Relaxed structures: amorphous Ge18Sb9Te59.9Se13.1

A learned potential made each cell by melting and quenching, and set its density. DFT then relaxed only the atoms.

A cell of the glass (Ge14Sb8Se10Te48), relaxed in r2SCAN-D3:
80
Lattice="14.0552 0 0 0 14.0552 0 0 0 14.0552" pbc="T T T"
Te 7.007 2.385 0.076
Te 6.388 12.284 0.329
Te 11.069 9.196 0.417
Se 1.043 0.764 0.526
Se 7.046 8.158 0.53
Te 1.359 4.797 0.82
Ge 5.378 9.88 0.758
Sb 0.993 11.972 0.848
Te 1.188 8.821 1.031
Ge 3.945 4.341 1.058
Se 12.29 2.929 1.787
Te 9.284 0.7 1.869
Te 8.673 5.076 1.941
Te 12.691 12.081 2.431
Te 4.3 2.195 2.565
Te 4.861 6.224 2.632
Ge 10.094 3.051 2.758
Te 12.694 6.773 2.751
Te 3.297 12.172 2.924
Se 4.532 9.842 3
Sb 1.768 1.116 3.094
Te 9.585 9.611 3.39
Ge 13.78 2.841 3.643
Te 7.326 0.169 3.72
Se 2.64 5.785 3.939
Ge 9.225 5.847 4.392
Ge 10.94 7.641 4.458
Te 0.997 9.163 4.574
Ge 13.703 12.91 4.679
Te 13.764 5.194 4.84
Te 9.911 3.46 5.33
Ge 1.824 11.546 5.28
Te 12.903 1.245 5.541
Te 7.095 6.928 5.53
Te 9.025 12.967 5.527
Te 8.096 10.308 5.601
Sb 5.799 3.578 5.991
Ge 3.526 5.063 6.117
Te 4.359 11.406 6.15
Te 4.855 0.906 6.283
Te 2.084 1.22 6.348
Te 12.166 11.784 6.547
Te 11.624 7.893 6.959
Ge 0.12 8.582 6.962
Te 3.962 7.312 7.38
Te 1.474 4.242 7.573
Te 0.336 11.041 8.023
Sb 7.714 0.512 8.112
Ge 1.53 6.857 8.177
Te 8.09 6.859 8.162
Te 4.087 12.222 8.711
Te 6.45 4.01 8.752
Te 10.267 1.608 9.028
Te 7.29 9.348 9.047
Se 8.359 12.394 9.364
Se 12.314 5.192 9.57
Sb 10.982 13.025 9.622
Te 13.432 1.173 9.878
Te 3.031 9.991 9.87
Te 6.057 1.606 10.236
Te 2.271 0.939 10.335
Se 11.415 9.012 10.479
Se 1.482 7.156 10.58
Te 5.311 8.625 10.859
Ge 11.206 6.737 11.051
Ge 14.043 5.405 11.232
Te 8.765 6.355 11.811
Te 5.704 12.645 11.766
Sb 8.663 1.39 12.01
Te 13.53 12.054 12.27
Ge 12.73 1.574 12.546
Te 1.156 3.358 12.483
Te 10.91 13.095 12.539
Te 10.582 3.263 12.629
Sb 13.22 9.174 12.59
Te 3.228 13.923 12.75
Sb 8.735 9.07 12.759
Te 5.203 4.157 12.86
Se 12.645 6.29 12.966
Te 3.292 9.307 13.329

A cell of the glass (Ge15Sb6Se11Te48), relaxed in r2SCAN-D3:
80
Lattice="14.0448 0 0 0 14.0448 0 0 0 14.0448" pbc="T T T"
Te 13.573 8.383 0.021
Sb 10.423 3.237 0.612
Te 13.364 4.478 0.848
Te 5.943 10.619 0.902
Ge 3.426 11.38 0.864
Te 9.494 9.484 0.99
Te 9.824 13.088 1.045
Te 4.922 2.715 1.217
Ge 9.798 6.884 1.249
Ge 12.255 6.742 1.506
Se 6.046 4.88 1.944
Se 3.239 13.528 1.915
Se 2.424 9.658 2.197
Te 12.672 1.138 2.384
Te 12.813 11.166 2.531
Te 2.151 5.602 2.667
Sb 5.712 13.248 2.825
Se 8.814 5.917 3.186
Te 8.295 1.987 3.422
Te 2.056 2.956 3.412
Ge 8.719 13.34 3.542
Ge 4.584 5.851 3.582
Se 5.729 7.962 3.638
Te 8.979 9.884 3.706
Ge 3.954 9.493 4
Ge 13.023 13.237 4.092
Te 12.643 7.242 4.167
Ge 11.553 9.745 4.305
Te 13.47 2.998 4.386
Te 5.759 1.661 4.47
Ge 10.308 6.17 5.003
Te 4.984 11.632 5.011
Te 1.268 13.221 5.295
Te 10.841 13.737 5.498
Te 2.35 8.589 5.818
Te 4.718 4.745 5.946
Te 10.517 3.796 5.99
Se 9.108 7.592 6.456
Se 12.25 10.049 6.575
Te 8.125 10.892 6.815
Te 0.675 4.319 6.857
Te 7.447 13.542 7.12
Ge 3.695 6.83 7.215
Ge 10.605 11.669 7.179
Sb 0.75 0.984 7.479
Te 3.601 1.362 7.624
Ge 12.302 4.127 7.875
Se 5.447 8.036 8.311
Sb 1.67 10.932 8.271
Te 1.437 6.642 8.691
Ge 9.509 6.842 8.698
Se 4.189 11.528 8.654
Te 11.902 1.792 8.905
Se 8.029 5.057 9.224
Te 11.939 6.249 9.342
Se 4.606 4.47 9.5
Te 10.804 12.484 9.686
Ge 6.099 6.3 9.834
Te 0.768 13.226 9.751
Te 6.889 13.618 9.836
Sb 3.891 13.778 9.894
Te 8.898 8.997 9.988
Te 1.861 8.93 10.36
Te 12.664 10.665 10.531
Te 1.22 3.062 11.192
Te 9.512 1.35 11.309
Te 5.009 9.729 11.353
Ge 3.468 4.381 11.607
Te 10.965 8.749 11.789
Te 11.805 2.553 12.313
Te 6.06 7.309 12.268
Sb 0.054 5.882 12.469
Te 6.775 11.625 12.466
Te 5.436 3.007 12.564
Te 1.957 11.396 12.752
Te 2.765 6.488 12.921
Te 9.122 5.401 13.315
Te 1.889 1.523 13.512
Te 0.278 13.41 13.76
Te 8.365 1.18 13.946

A cell of the glass (Ge14Sb8Se10Te47), relaxed in r2SCAN-D3:
79
Lattice="13.9911 0 0 0 13.9911 0 0 0 13.9911" pbc="T T T"
Ge 8.479 8.283 0.045
Te 12.194 6.922 0.11
Se 6.209 7.608 0.118
Te 4.059 4.35 0.326
Te 10.576 11.317 0.28
Te 2.214 7.169 0.691
Te 10.299 1.413 0.906
Se 0.172 2.978 0.859
Ge 6.366 5.346 0.924
Te 0.904 9.65 1
Te 5.279 1.663 1.304
Sb 2.398 13.672 1.862
Ge 12.663 1.489 1.969
Te 6.652 13.203 1.994
Te 9.687 8.074 2.325
Sb 9.794 5.239 2.355
Te 13.678 13.166 2.597
Te 4.014 7.459 2.777
Te 3.391 11.121 2.971
Te 10.351 11.535 2.958
Sb 9.087 0.106 3.176
Te 7.195 4.788 3.334
Te 13.561 9.231 3.415
Te 3.473 1.62 3.58
Se 0.913 5.022 3.595
Se 6.977 10.619 4.313
Te 11.937 2.654 4.373
Ge 2.725 6.179 4.629
Ge 1.696 10 4.74
Te 11.202 5.955 4.753
Sb 5.309 12.53 4.814
Ge 0.293 3.577 5.394
Te 11.78 0.09 5.601
Te 4.38 4.491 5.75
Te 7.418 0.691 5.955
Te 1.559 1.464 6.07
Se 1.152 11.866 6.11
Te 6.574 7.418 6.242
Te 12.073 9.131 6.229
Te 2.627 8.14 6.369
Ge 6.741 9.961 6.577
Te 9.683 4.791 6.835
Se 4.863 11.176 7.289
Te 9.86 0.894 7.375
Te 0.333 5.033 7.529
Ge 13.757 10.52 7.524
Te 9.035 10.887 7.547
Sb 2.783 3.689 7.98
Te 10.723 6.718 8.549
Te 6.246 0.847 8.63
Ge 5.994 6.587 8.639
Se 12.392 12.052 8.703
Te 6.897 4.13 8.813
Se 12.949 1.747 9.103
Ge 9.176 8.858 9.147
Te 1.21 9.022 9.079
Te 2.41 13.496 9.337
Te 3.545 6.264 9.488
Sb 6.817 12.18 9.7
Ge 13.856 13.61 9.707
Te 6.846 8.488 10.27
Te 9.567 5.353 10.949
Te 11.03 9.303 10.938
Te 9.491 1.769 11.043
Ge 12.118 1.768 11.35
Te 5.361 1.516 11.52
Se 1.792 3.084 11.465
Sb 5.53 4.37 11.517
Te 8.993 13.067 11.451
Te 0.961 10.203 11.594
Sb 2.639 0.628 11.939
Te 13.744 5.972 12.023
Te 3.63 9.878 12.235
Te 5.076 12.203 12.173
Te 13.255 13.57 12.262
Ge 13.661 3.403 12.515
Ge 10.192 7.354 12.486
Te 7.933 4.028 13.271
Se 8.202 10.597 13.616

A cell of the glass (Ge14Sb6Se11Te47), relaxed in r2SCAN-D3:
78
Lattice="13.9351 0 0 0 13.9351 0 0 0 13.9351" pbc="T T T"
Te 4.752 10.747 0.049
Se 7.453 4.032 0.147
Ge 10.851 11.33 0.446
Te 3.919 4.366 0.867
Te 1.615 13.387 0.905
Ge 1.726 5.786 1.046
Ge 10.009 0.917 1.177
Te 0.506 9.36 1.261
Te 7.617 0.034 1.524
Te 10.896 8.962 1.725
Te 8.179 8.422 1.885
Se 11.503 13.135 1.872
Te 0.253 3.97 2.074
Te 4.512 8.273 2.167
Ge 2.001 7.728 2.514
Se 10.513 2.821 2.674
Te 5.539 5.992 3.312
Te 12.613 6.005 3.505
Te 5.903 11.451 3.601
Se 13.659 0.758 3.793
Te 2.266 11.244 3.9
Te 8.34 12.673 4.03
Te 2.629 1.762 4.482
Ge 11.743 2.005 4.531
Te 7.645 7.625 4.548
Se 12.307 11 4.572
Te 5.338 2.301 4.823
Te 1.085 7.166 4.971
Te 8.515 4.031 5.073
Ge 12.805 13.111 5.397
Ge 2.725 13.269 5.488
Te 11.084 7.757 5.606
Sb 0.556 10.059 5.929
Se 10.81 0.369 5.993
Te 12.707 4.052 6.021
Sb 6.354 9.857 6.018
Te 3.36 8.542 6.514
Te 8.976 10.981 6.623
Ge 7.052 0.37 6.793
Sb 10.306 5.449 6.861
Te 6.874 5.333 6.972
Te 4.78 12.682 6.998
Te 0.751 12.976 7.237
Sb 4.805 3.46 7.308
Te 12.453 2.863 8.702
Te 1.155 5.879 8.729
Te 8.244 12.707 8.674
Te 3.962 6.931 8.753
Te 6.812 8.196 8.845
Se 6.257 1.84 8.856
Te 9.753 2.499 9.091
Te 2.138 1.742 9.478
Te 13.439 8.978 9.664
Te 12.158 13.31 9.748
Sb 4.483 0.012 9.83
Te 11.363 7.082 9.797
Te 8.87 4.814 10.34
Te 5.834 10.376 10.262
Ge 12.018 10.888 10.819
Ge 0.536 0.047 10.921
Se 4.814 4.564 10.914
Te 9.555 10.057 11.033
Te 2.183 11.924 11.007
Te 0.689 4.853 11.234
Ge 2.926 3.121 11.926
Sb 4.268 8.729 11.943
Te 10.714 7.486 12.534
Te 5.063 0.861 12.577
Te 10.248 1.529 12.563
Ge 9.467 4.004 12.759
Se 6.411 7.477 12.786
Ge 5.68 5.24 13.001
Te 0.801 7.246 12.988
Se 12.825 11.314 13.024
Te 8.641 11.757 13.101
Ge 3.471 12.818 13.135
Te 0.349 1.297 13.256
Se 11.296 5.202 13.675

A cell of the glass (Ge14Sb8Se10Te47), relaxed in r2SCAN-D3:
79
Lattice="13.9911 0 0 0 13.9911 0 0 0 13.9911" pbc="T T T"
Se 5.374 1.329 0
Ge 2.231 13.197 0.02
Se 12.103 8.34 0.114
Te 8.538 9.903 0.104
Ge 6.885 13.459 0.142
Ge 6.728 3.078 0.898
Ge 2.539 4.146 1.196
Te 9.165 5.819 1.292
Sb 11.042 10.492 1.367
Te 1.713 1.307 1.459
Ge 11.504 4.69 1.477
Te 1.12 6.784 1.522
Te 5.18 4.947 1.725
Te 3.578 11.906 1.857
Ge 9.509 1.076 2.095
Te 6.743 12.266 2.541
Te 11.78 2.261 2.584
Te 0.232 9.941 2.64
Ge 4.055 0.445 2.767
Se 7.71 2.367 2.943
Ge 12.949 6.082 2.982
Te 4.484 8.675 3.027
Se 10.309 9.103 3.441
Te 9.439 12.803 3.376
Te 2.546 6.795 3.933
Ge 12.518 8.377 3.917
Te 13.609 12.238 4.089
Se 6.538 7.751 4.178
Te 0.2 4.375 4.465
Se 3.514 2.985 5.092
Te 10.076 5.344 5.053
Sb 5.188 4.941 5.247
Te 3.458 13.633 5.502
Te 6.092 12.768 5.839
Ge 1.497 11.841 5.852
Sb 11.928 3.254 5.962
Se 2.063 9.521 6.017
Se 6.772 8.959 6.207
Te 0.339 1.031 6.519
Te 12.901 8.255 6.464
Te 9.461 11.118 6.679
Te 10.306 7.392 6.852
Te 9.357 1.42 7.116
Se 3.836 6.351 7.11
Te 7.201 4.139 7.206
Sb 2.131 3.031 7.309
Te 11.078 13.207 7.343
Ge 5.514 7.833 7.902
Te 0.857 12.35 8.344
Ge 1.837 9.864 8.377
Te 12.713 4.366 8.482
Te 6.284 12.983 8.649
Te 3.881 1.382 8.789
Te 7.96 10.717 8.945
Se 0.902 7.8 9.259
Te 4.327 9.75 9.335
Sb 5.458 3.674 9.423
Te 10.239 4.712 9.524
Ge 9.593 2.201 9.647
Te 7.142 6.613 9.607
Te 11.056 9.571 10.465
Te 11.368 0.591 10.62
Te 7.262 2.023 10.895
Te 1.534 4.315 10.86
Te 1.024 1.656 11.17
Sb 3.718 7.503 11.209
Te 13.524 8.574 11.371
Ge 1.355 10.787 11.473
Te 3.647 13.306 11.778
Te 6.431 7.986 11.919
Te 5.907 11.816 12.377
Te 3.601 4.625 12.746
Sb 9.938 7.952 12.653
Sb 12.743 1.728 12.918
Te 12.654 4.543 13.121
Te 8.387 4.127 13.161
Te 2.677 9.138 13.172
Te 13.928 12.204 13.268
Te 9.307 0.207 13.625

A cell of the glass (Ge15Sb8Se11Te50), relaxed in r2SCAN-D3:
84
Lattice="14.2793 0 0 0 14.2793 0 0 0 14.2793" pbc="T T T"
Te 1.046 7.674 0.335
Ge 12.806 7.909 0.409
Te 7.901 7.615 0.515
Te 8.634 3.442 0.67
Te 11.374 11.986 0.725
Te 5.649 0.119 0.789
Te 12.731 1.97 1.028
Ge 13.435 13.751 1.088
Te 3.185 1.398 1.269
Se 11.57 6.034 1.254
Te 0.901 10.345 1.696
Sb 12.517 9.792 2.333
Te 4.192 7.612 2.493
Te 9.602 1.139 2.907
Te 5.294 3.422 2.857
Te 7.903 11.293 2.895
Ge 10.008 12.815 2.873
Te 1.259 4.174 3.006
Te 4.036 11.829 2.956
Te 0.27 12.886 3.191
Te 7.479 5.087 3.447
Ge 3.528 5.329 3.687
Sb 2.986 9.518 4.292
Te 0.017 7.63 4.494
Se 2.881 1.204 4.845
Se 6.263 0.03 4.873
Te 11.494 4.635 4.919
Ge 14.033 5.102 4.949
Se 11.018 12.222 4.976
Ge 4.149 13.361 5.029
Se 13.462 1.052 5.075
Ge 9.089 10.747 5.121
Te 9.845 8.335 5.453
Te 9.368 1.313 5.614
Ge 5.214 2.24 5.572
Te 5.517 9.044 5.653
Sb 12.642 9.655 5.694
Ge 11.712 2.321 6.103
Te 6.831 5.366 6.131
Te 3.969 5.185 6.277
Se 0.634 11.162 6.304
Ge 1.046 1.695 6.446
Te 0.886 4.225 7.143
Te 7.913 12.135 7.179
Se 3.706 12.429 7.179
Ge 5.534 10.938 7.375
Te 2.251 7.905 8.368
Ge 0.818 10.081 8.389
Te 7.385 2.84 8.478
Te 7.318 8.169 8.488
Te 1.146 0.36 8.579
Te 12.786 6.302 8.615
Te 12.526 9.232 8.64
Te 11.863 12.396 8.572
Te 11.618 1.908 8.684
Sb 9.278 10.193 8.791
Te 9.939 4.09 9.003
Sb 4.037 0.89 9.085
Te 3.373 3.55 9.843
Te 5.171 10.242 9.864
Te 7.149 0.62 10.085
Te 5.915 4.913 10.157
Te 0.672 6.748 10.27
Se 0.926 11.421 10.363
Te 8.484 6.685 10.543
Ge 3.267 11.749 10.901
Te 13.985 3.172 11.331
Te 8.691 11.354 11.289
Sb 11.434 12.176 11.338
Se 3.587 14.061 11.416
Te 10.657 0.525 11.984
Te 4.383 6.779 12.017
Te 11.521 8.302 12.432
Sb 6.729 8.558 12.444
Te 9.662 4.292 12.525
Ge 13.03 1.264 12.815
Se 3.068 10.589 12.998
Sb 3.527 2.899 13.088
Se 0.19 13.643 13.216
Te 6.97 1.663 13.296
Te 1.069 4.275 13.419
Ge 10.07 6.589 13.75
Te 4.939 5.142 14.186
Te 5.304 10.392 14.207
